Relaxed structures: amorphous Si79Zr12Al9 oxynitride with 48% N

A learned potential made each cell by melting and quenching, and DFT then relaxed it at 0 K.

A cell of the glass, with its volume free (Al3N29O31Si30Zr5), relaxed in r2SCAN+rVV10:
98
Lattice="10.6639 0 0 0 10.6639 0 0 0 10.6639" pbc="T T T"
Si 0.041 1.907 0.096
O 2.916 4.129 0.347
Si 2.878 5.74 0.299
Si 10.462 6.605 0.322
N 10.106 8.347 0.442
O 3.242 8.627 0.443
N 9.043 2.318 0.547
Zr 6.782 10.054 0.529
Al 7.764 5.135 0.606
Si 2.665 2.55 0.768
N 1.447 6.537 0.909
Si 4.682 8.026 1.107
N 4.237 6.388 1.297
N 1.155 2.153 1.384
N 9.355 5.807 1.351
N 8.395 10.448 1.65
O 3.854 2.081 1.755
Si 9.471 9.132 1.904
N 6.622 4.944 2.035
N 5.481 9.176 2.035
Si 8.798 1.509 2.084
Zr 1.772 8.216 2.09
Al 0.908 0.736 2.545
Si 5.096 5.514 2.515
O 0.295 9.603 2.542
O 2.528 0.099 2.935
N 7.714 2.485 2.96
Si 9.378 6.314 2.98
O 10.021 1.271 3.102
O 4.11 4.383 3.101
N 8.777 7.975 3.063
Si 3.665 1.289 3.163
Si 7.437 4.125 3.312
O 0.229 6.657 3.613
Si 5.633 9.913 3.598
N 5.187 0.863 3.691
O 5.303 6.626 3.727
N 2.707 7.381 3.733
O 8.646 5.135 3.83
O 2.938 2.323 4.22
O 1.799 4.697 4.259
N 7.225 10.014 4.268
Si 3.216 3.906 4.374
Si 1.589 6.293 4.458
O 4.572 9.115 4.533
Zr 7.042 1.464 4.622
O 6.447 3.987 4.617
Si 4.219 7.543 4.553
Si 8.153 8.614 4.555
N 7.369 7.619 5.686
O 9.338 9.241 5.685
N 3.994 4.35 5.832
O 8.474 2.166 5.852
Si 5.614 3.914 6.034
O 1.868 6.604 6.021
N 4.6 7.273 6.23
O 5.885 2.317 6.294
Si 6.242 6.694 6.534
O 1.232 9.259 6.521
Si 10.439 8.566 6.818
N 9.866 7.059 7.043
N 6.282 5.046 7.199
N 6.038 10.152 7.152
O 10.586 2.282 7.321
Si 8.983 2.646 7.302
Zr 2.836 5.462 7.314
Si 5.007 8.755 7.273
Zr 7.829 9.127 7.327
N 0.908 4.832 7.594
O 2.455 0.611 7.728
Al 6.193 1.25 7.688
N 8.895 4.363 7.835
Si 2.134 9.706 7.814
Si 10.136 5.671 7.904
N 6.256 7.702 7.946
O 2.574 3.098 8.012
Si 0.918 3.263 8.151
N 3.63 8.943 8.212
O 9.819 9.463 8.174
N 7.91 1.76 8.381
Si 3.27 1.723 8.603
O 4.837 1.776 8.568
Si 7.413 4.819 8.559
N 1.4 8.883 9.158
N 3.107 6.386 9.36
O 10.275 6.067 9.502
Si 6.822 7.591 9.5
Si 2.849 8.062 9.487
O 7.72 8.979 9.599
O 0.472 3.066 9.681
N 7.432 6.098 9.714
Si 10.576 9.486 9.771
O 7.213 3.773 9.933
Si 7.782 2.188 10.041
O 2.85 1.591 10.129
N 10.635 0.314 10.362
O 5.648 8.159 10.464
O 6.6 1.235 10.655

A cell of the glass, with its volume free (Al4N30O33Si32Zr4), relaxed in r2SCAN+rVV10:
103
Lattice="10.6448 0 0 0 10.6448 0 0 0 10.6448" pbc="T T T"
Si 5.89 1.277 0.016
N 5.176 10.41 0.195
N 2.045 3.228 0.301
O 7.264 8.543 0.434
O 0.552 0.233 0.538
N 4.872 2.547 0.705
O 7.393 1.33 0.752
Si 0.414 3.719 0.778
Si 4.759 6.264 0.872
N 8.707 6.37 0.856
Si 8.758 8.087 0.923
O 3.19 5.769 1.022
Si 5.955 9.241 1.08
O 2.71 9.71 1.246
O 9.965 2.561 1.304
Si 3.224 2.598 1.413
N 4.773 7.95 1.369
Si 8.436 2.21 1.649
O 7.543 3.632 1.618
Si 1.47 0.057 1.827
N 5.689 5.214 1.796
Si 5.762 3.512 1.865
N 0.675 4.954 1.944
Al 7.538 5.471 1.988
O 2.424 1.346 2.163
Si 3.418 8.569 2.221
Si 2.1 5.899 2.26
N 8.95 8.529 2.573
N 6.48 9.963 2.574
N 2.183 7.555 2.669
O 3.621 3.497 2.758
O 8.251 1.427 3.068
N 5.776 2.401 3.231
N 0.632 10.323 3.246
Si 6.673 0.945 3.323
Si 7.546 8.909 3.537
O 3.878 9.373 3.589
Si 0.608 4.548 3.671
Si 9.996 9.303 3.72
N 0.549 2.923 3.83
N 7.462 5.634 3.782
N 2.072 5.379 3.965
Si 4.352 2.833 4.154
N 6.324 8.082 4.431
Zr 1.332 1.388 4.525
Si 5.266 9.448 4.475
O 10.141 5.41 4.569
N 8.569 9.736 4.681
N 6.194 0.264 4.812
Zr 2.218 7.184 4.77
O 0.044 8.148 4.767
N 3.355 1.688 4.872
Si 8.575 5.066 4.851
O 8.585 3.43 4.984
Zr 5.863 6.075 5.162
O 4.834 3.952 5.284
O 4.053 6.928 5.262
Si 7.556 10.54 5.836
O 4.515 9.537 6.011
Si 9.134 2.521 6.197
Al 3.811 0.666 6.303
N 7.806 5.638 6.345
N 0.177 2.024 6.398
Si 10.497 8.513 6.374
O 10.412 10.121 6.364
N 8.04 1.347 6.56
N 1.443 8.008 6.912
O 5.087 1.696 7.013
N 2.162 0.154 7.051
O 9.174 7.888 7.129
Al 4.886 3.554 7.182
Si 0.524 0.582 7.34
O 5.208 5.308 7.311
N 6.739 10.197 7.35
O 1.12 4.845 7.36
N 9.328 3.578 7.548
Si 7.873 6.951 7.525
Si 5.442 9.145 7.475
Si 6.634 1.348 7.613
Si 0.362 3.429 7.554
O 6.716 3.385 7.62
Si 7.927 4.481 7.706
N 6.199 7.578 7.671
Si 2.423 9.284 7.875
O 3.587 3.398 8.425
Si 5.043 6.447 8.441
Zr 1.536 6.511 8.409
N 4.068 9.334 8.418
O 3.453 6.72 8.51
O 1.124 2.514 8.643
O 10.427 0.184 8.741
N 8.179 5.79 8.799
O 6.43 1.539 9.184
Si 2.588 2.579 9.396
N 1.741 9.114 9.433
O 10.642 6.66 9.573
O 3.062 1.1 9.78
O 5.377 6.166 9.999
Si 0.287 9.843 9.952
Si 9.376 5.767 10.068
Al 3.489 10.066 10.081
O 10.122 4.303 10.192
O 9.772 8.865 10.558

A cell of the glass, with its volume free (Al3N29O31Si30Zr5), relaxed in r2SCAN+rVV10:
98
Lattice="10.6181 0 0 0 10.6181 0 0 0 10.6181" pbc="T T T"
N 9.888 0.974 0.004
O 1.154 5.091 0.068
O 3.767 5.857 0.136
O 8.476 8.766 0.119
O 6.328 7.298 0.205
N 2.183 2.521 0.527
Si 9.173 2.547 0.461
N 6.117 9.875 0.539
N 7.476 2.139 0.586
Si 4.451 9.874 0.795
Zr 9.906 9.769 0.991
Si 4.534 4.644 1.075
N 1.218 8.66 1.315
Al 1.252 3.964 1.394
O 4.778 2.971 1.538
O 4.235 0.666 1.637
Si 3.394 2.069 1.58
N 10.085 3.216 1.725
O 4.089 8.615 1.727
O 3.034 4.567 1.974
O 5.389 5.64 2.077
Zr 6.496 1.286 2.154
Zr 5.862 7.991 2.354
Si 1.288 8.652 3.016
O 0.137 9.9 3.066
O 2.844 2.163 3.169
N 8.399 0.338 3.284
O 1.091 4.226 3.282
O 5.966 10.12 3.347
O 6.95 2.78 3.374
Si 10.348 3.274 3.379
Al 2.824 4.082 3.647
Si 5.435 5.53 3.71
N 7.606 8.204 3.765
O 0.543 7.449 3.887
Si 9.946 0.382 4.003
N 7.122 5.475 3.978
N 4.895 7.105 4.001
O 2.532 8.941 3.952
N 0.324 1.786 4.069
Si 7.355 9.834 4.194
Si 7.581 3.887 4.344
N 4.502 4.283 4.318
Si 1.959 1.749 4.544
N 9.286 3.933 4.521
Si 7.698 6.882 4.829
O 2.386 0.493 5.347
O 2.585 3.102 5.355
Si 0.223 7.004 5.418
O 9.922 10.357 5.507
N 9.195 6.584 5.585
Si 4.962 7.449 5.631
Si 4.278 3.404 5.718
O 6.989 3.648 5.849
O 0.694 5.444 5.786
Si 9.732 4.928 5.866
Zr 2.727 9.265 5.958
N 7.319 10.116 5.98
N 6.541 6.974 6.143
O 4.948 2.018 6.212
N 4.77 9.033 6.183
O 3.624 6.688 6.338
O 8.642 1.807 6.53
Si 8.766 0.208 6.573
O 0.868 7.986 6.629
O 4.496 4.298 7.016
Si 7.868 3.106 7.105
Si 6.071 9.664 7.134
N 9.131 4.284 7.324
Si 3.892 5.669 7.639
Si 6.653 7.036 7.809
O 2.593 10.079 7.752
Si 5.259 1.898 7.855
N 5.327 0.209 8.122
O 9.273 10.493 8.066
N 6.707 2.746 8.354
Al 0.45 7.815 8.439
N 6.818 8.656 8.397
O 0.748 1.602 8.466
N 2.563 5.05 8.493
N 5.109 6.498 8.486
Si 3.686 0.164 8.702
N 3.745 1.934 8.734
O 10.151 6.381 8.736
Si 9.026 5.194 8.812
N 7.515 5.984 8.835
Si 10.451 0.411 9.093
Zr 2.071 2.968 9.137
O 1.969 7.465 9.543
N 0.471 9.447 9.512
Si 6.064 5.957 9.808
N 8.764 3.863 9.933
Si 2.358 5.869 9.942
Si 7.066 3.308 10
Si 6.942 8.787 10.146
N 3.302 9.908 10.164
Si 1.881 8.951 10.411
N 5.835 4.436 10.464

A cell of the glass, with its volume free (Al4N30O33Si31Zr5), relaxed in r2SCAN+rVV10:
103
Lattice="10.7119 0 0 0 10.7119 0 0 0 10.7119" pbc="T T T"
Si 8.472 0.002 0.022
O 4.34 6.098 0.142
O 5.408 1.205 0.178
N 8.321 9.033 0.402
O 7.239 4.957 0.803
Zr 6.505 3.054 0.895
Si 4.979 7.375 0.917
O 3.25 10.009 0.902
O 7.971 1.024 1.155
N 0.697 5.084 1.289
O 4.648 3.687 1.352
Al 4.678 0.265 1.479
N 10.632 2.366 1.619
N 6.537 7.39 1.726
Al 10.404 6.558 1.767
Si 7.411 5.962 2.044
O 0.556 8.002 2.02
Si 0.804 3.729 2.226
N 3.955 7.509 2.256
Al 8.904 1.944 2.356
Zr 2.31 8.707 2.416
O 5.745 9.948 2.354
O 2.278 3.065 2.507
O 8.905 6.249 2.522
O 4.161 1.412 2.627
Si 3.934 2.981 2.61
N 7.489 2.965 2.809
Si 6.528 8.694 2.89
O 9.589 0.758 3.435
O 6.568 5.424 3.412
Zr 1.161 1.338 3.799
O 0.23 3.715 3.782
N 2.2 10.363 3.765
Si 6.572 3.823 3.894
Zr 4.425 6.285 3.858
N 7.837 9.153 3.909
N 4.773 3.692 3.951
O 2.603 5.441 4.145
O 5.861 7.932 4.291
Si 8.844 10.402 4.417
N 2.592 7.922 4.573
O 10.16 9.565 4.9
O 2.503 2.259 5.029
N 0.102 6.176 5.074
Si 1.828 6.512 5.122
Si 10.635 4.464 5.208
Si 2.65 9.506 5.185
Si 7.17 8.295 5.307
O 9.043 4.248 5.425
O 4.966 1.384 5.476
Si 4.914 3.016 5.546
N 6.6 3.521 5.597
N 8.225 0.605 5.758
N 0.285 1.485 5.778
O 5.045 6.142 5.886
O 4.046 9.811 5.974
N 8.048 7.091 6.134
Si 5.314 0.015 6.276
Si 1.609 2.417 6.373
Si 9.739 6.79 6.354
Si 0.035 9.545 6.383
O 1.605 9.822 6.388
N 6.567 9.433 6.499
Si 9.553 1.326 6.582
Si 7.972 3.74 6.551
N 0.877 3.931 6.581
O 4.043 3.837 6.661
N 2.341 6.139 6.735
Si 3.93 5.499 6.912
O 10.541 8.073 6.904
Si 7.633 10.549 7.334
N 8.81 2.516 7.486
N 9.706 10.482 7.527
O 6.046 0.822 7.58
Si 1.132 5.311 7.641
O 10.251 5.832 7.635
O 2.417 1.86 7.678
Zr 6.618 6.347 7.777
N 7.759 4.707 7.976
N 4.534 5.984 8.39
O 1.33 10.436 8.823
Si 2.333 0.958 9.003
Si 8.524 3.434 8.953
Si 10.504 10.221 9.059
O 3.703 0.071 9.222
N 7.617 7.522 9.198
N 7.409 10.443 9.249
Al 6.217 1.221 9.341
N 1.673 5.366 9.294
O 10.283 8.684 9.432
Si 3.315 6.428 9.565
N 7.259 2.657 9.726
N 2.749 7.993 9.755
N 10.072 3.629 9.861
Si 6.903 8.866 10.01
Si 9.083 7.82 10.066
Si 3.645 9.313 10.101
N 9.953 0.649 10.187
O 1.632 1.897 10.169
Si 0.3 5.086 10.327
N 5.279 8.747 10.472
Si 0.047 2.138 10.618
O 9.902 6.468 10.61

A cell of the glass, with its volume free (Al3N29O31Si30Zr5), relaxed in r2SCAN+rVV10:
98
Lattice="10.6333 0 0 0 10.6333 0 0 0 10.6333" pbc="T T T"
Zr 7.418 1.362 0.044
O 5.581 0.854 0.074
N 1.726 2.479 0.161
Si 0.608 3.669 0.449
N 5.734 4.364 0.625
O 1.137 5.239 0.603
O 8.186 8.134 0.694
N 5.904 8.897 0.715
O 3.279 10.216 0.738
O 0.188 7.668 0.847
Si 4.855 10.272 0.984
Si 7.216 5.028 1.083
Zr 1.726 0.687 1.293
Si 4.161 4.614 1.32
Si 7.003 8.109 1.832
O 3.726 3.176 1.908
O 10.535 3.48 1.93
N 7.918 3.923 2.146
O 6.765 6.426 2.076
O 7.522 1.004 2.255
O 9.621 6.021 2.392
Si 10.616 7.315 2.412
N 5.105 0.115 2.553
N 4.047 5.691 2.596
Si 9.463 4.426 2.705
O 0.47 0.054 2.754
N 1.5 6.958 3.107
Si 6.617 10.522 3.184
O 2.549 1.504 3.35
O 9.941 8.519 3.297
N 7.232 8.93 3.334
Al 5.626 5.937 3.441
Si 3.246 2.967 3.45
Si 2.638 5.759 3.589
O 3.25 9.212 3.635
Zr 6.964 2.566 3.667
O 2.23 4.197 3.866
Si 10.619 9.858 4.021
Si 2.316 8.061 4.191
O 9.529 4.392 4.314
Zr 3.983 0.371 4.357
N 4.607 2.684 4.459
O 6.289 4.598 4.451
O 5.69 7.254 4.456
O 8.535 2.083 4.633
N 6.306 0.602 4.705
Si 6.947 8.114 4.907
N 3.049 6.731 4.973
O 1.099 8.89 4.962
O 8.214 7.167 5.346
N 10.363 0.198 5.452
Si 5.262 3.805 5.557
Si 9.219 1.382 5.949
Zr 9.187 5.515 5.854
N 2.999 0.004 6.129
O 4.086 4.671 6.21
Si 6.565 0.119 6.322
N 6.41 9.057 6.282
Al 1.26 10.065 6.343
Si 3.712 6.237 6.445
O 0.346 5.683 6.454
N 6.393 3.182 6.68
O 8.037 0.616 6.787
O 5.14 6.858 6.899
N 9.394 2.872 6.999
N 5.377 0.694 7.465
Si 7.84 3.386 7.641
Si 5.585 8.243 7.588
N 2.575 6.496 7.691
Si 3.76 10.622 7.656
Si 1.215 5.427 7.833
N 8.278 5.129 7.913
N 1.309 9.231 8.018
Si 5.699 2.253 8.082
N 1.455 3.716 8.071
N 4.098 8.934 8.162
O 0.203 1.17 8.299
Si 0.008 2.799 8.279
Si 2.555 8.087 8.466
N 2.764 0.789 8.78
O 5.727 5.397 8.795
N 6.841 7.811 8.803
N 4.433 3.038 8.857
Si 7.145 6.123 8.932
Si 1.24 0.026 8.998
N 7.179 2.549 8.978
N 0.106 6.135 9.059
Al 2.667 2.588 9.159
Si 9.392 5.11 9.39
Si 4.91 4.38 9.713
N 9.963 3.53 9.784
O 7.841 10.283 9.819
O 2.268 7.561 10.002
Si 7.218 8.828 10.169
N 8.046 5.628 10.342
O 3.536 4.923 10.454
Si 0.972 6.694 10.46
O 0.666 10.456 10.488

A cell of the glass, with its volume free (Al4N30O33Si32Zr4), relaxed in r2SCAN+rVV10:
103
Lattice="10.7676 0 0 0 10.7676 0 0 0 10.7676" pbc="T T T"
Si 3.979 6.316 0.182
O 2.751 7.378 0.345
N 7.578 6.868 0.62
N 1.49 2.682 0.942
Zr 8.724 5.197 0.908
Si 2.357 8.89 0.896
N 3.709 9.948 0.927
O 8.531 0.172 0.953
O 4.283 2.559 1.146
Si 3.056 3.655 1.257
O 10.675 4.5 1.251
O 4.917 6.884 1.723
Si 6.67 7.523 1.854
O 6.828 2.433 2.025
O 6.619 9.115 2.031
Si 0.19 3.104 2.099
N 9.511 2.208 2.287
Si 9.274 0.476 2.368
Si 5.263 2.151 2.397
N 2.979 4.613 2.568
N 2.012 9.044 2.569
O 10.716 10.602 2.637
N 8.157 4.558 2.806
N 5.206 0.519 2.94
Al 3.675 9.973 2.859
Si 8.064 2.882 3.032
Si 6.538 10.213 3.253
N 6.714 6.831 3.381
Si 4.933 6.99 3.447
Si 0.658 9.391 3.511
N 8.149 10.724 3.476
O 0.727 3.389 3.578
O 10.356 8.156 3.652
N 4.756 2.939 3.835
N 4.603 8.596 3.856
Si 3.72 4.334 4.006
Si 7.696 5.616 4.061
O 2.98 0.474 4.39
N 4.452 5.809 4.539
O 9.099 6.157 4.637
N 7.856 2.378 4.668
Zr 4.818 1.3 5.073
Si 1.12 3.3 5.119
Si 9.939 7.449 5.055
N 6.239 10.271 5.073
Al 7.894 0.56 5.159
N 0.794 9.897 5.19
N 2.635 4.026 5.39
N 6.922 4.905 5.429
Si 5.263 8.834 5.435
Si 1.815 0.414 5.566
O 0.562 6.76 5.709
N 0.864 1.812 5.838
Si 5.553 5.85 5.897
Si 7.281 3.313 5.96
O 0.034 4.114 6.101
N 6.076 7.466 6.11
N 9.146 8.4 6.217
O 9.113 0.528 6.422
O 3.953 9.071 6.365
N 5.863 2.463 6.506
Al 10.188 9.866 6.477
Si 0.428 5.569 6.755
Si 3.109 4.449 6.996
Al 7.511 8.168 7.011
N 2.729 0.445 7.094
N 4.73 4.977 7.124
Zr 10.125 2.098 7.327
N 8.368 3.259 7.345
Si 3.146 9.589 7.623
O 1.787 5.261 7.687
O 6.69 9.582 7.666
Si 5.157 3.368 7.751
O 9.988 5.811 7.777
N 3.487 3.049 7.931
O 1.829 8.664 7.94
O 0.092 10.501 8.081
Si 2.519 1.73 8.274
O 7.863 7.035 8.688
N 0.978 2.537 8.899
Si 7.783 3.234 8.944
O 6.158 3.209 9.026
Si 9.521 6.798 8.959
O 10.176 8.241 8.95
Si 0.689 9.22 8.97
O 3.958 9.553 8.996
Si 6.706 10.023 9.209
O 8.301 10.393 9.332
O 8.793 2.042 9.528
O 5.657 0.379 9.836
N 2.798 1 9.812
N 5.218 6.286 9.879
O 8.161 4.382 10.013
Si 6.623 7.121 9.951
O 6.39 8.715 10.083
Zr 1.065 4.546 10.156
O 10.205 6.051 10.242
Si 4.098 10.644 10.225
Si 9.086 0.627 10.303
Si 1.291 1.579 10.385
O 1.232 9.295 10.489
O 10.694 0.724 10.585
N 2.949 4.828 10.713
